Hexagonal CsSr2AsCl2 from first principles

The formula and the starting structure were drawn at random, so another structure may well be more stable.

PBEsol: plane-wave DFT (VASP), gave the structure
G0W0@PBE: many-body GW (ABINIT), at the PBEsol geometry
MACE-MPA-0: machine-learned potential, relaxed for itself
r2SCAN: meta-GGA DFT (GPAW), at the PBEsol geometry

Computing times, on virtual CPUs of a shared server
Method | k-points | One run
PBEsol (VASP) | 7×7×2 | not given
r2SCAN (GPAW) | 7×7×2 | 2.3 min on 2 CPUs
HSE06@PBE (GPAW) | 4×4×1 | 30 s on 2 CPUs
G0W0@PBE (ABINIT) | 3×3×1 | not given
MACE-MPA-0 | n/a | under 1 s on 1 CPU
One run is the wall time to compute the 6-atom cell from scratch, at fixed geometry with those k-points, plus any analysis of its bands, orbitals and charges, which differs between methods.

The G0W0@PBE gap is rough, as its k-mesh is coarse.

data_CsSr2AsCl2
_symmetry_space_group_name_H-M 'P-6m2'
_symmetry_Int_Tables_number 187
_cell_length_a 4.388
_cell_length_b 4.388
_cell_length_c 11.951
_cell_angle_alpha 90
_cell_angle_beta 90
_cell_angle_gamma 120
loop_
_atom_site_label
_atom_site_fract_x
_atom_site_fract_y
_atom_site_fract_z
Cl1 0.3333 0.6667 0.3113
As1 0.6667 0.3333 0
Sr1 0 0 0.1435
Cs1 0 0 0.5

At 0 K, PBEsol finds no imaginary vibration at the zone centre.

Property | Method and value
Band gap (eV) | PBEsol gives 0.48, G0W0@PBE gives 1.07, r2SCAN gives 0.75
Formation energy (eV/atom) | PBEsol gives −1.701, MACE-MPA-0 gives −1.729
Volume per atom (Å³) | PBEsol gives 33.21, MACE-MPA-0 gives 35.38
Bulk modulus (GPa) | PBEsol gives 26, MACE-MPA-0 gives 19
Harmonic-mean electron mass (m_e) | PBEsol gives 0.258, r2SCAN gives 0.366
Harmonic-mean hole mass (m_e) | PBEsol gives 0.67, r2SCAN gives 0.90
Shear modulus (GPa) | PBEsol gives 13, MACE-MPA-0 gives 10
Highest TO phonon at Γ (cm⁻¹) | PBEsol gives 184, MACE-MPA-0 gives 181

In PBEsol the gap is direct; the valence edge is mainly As p and Sr d.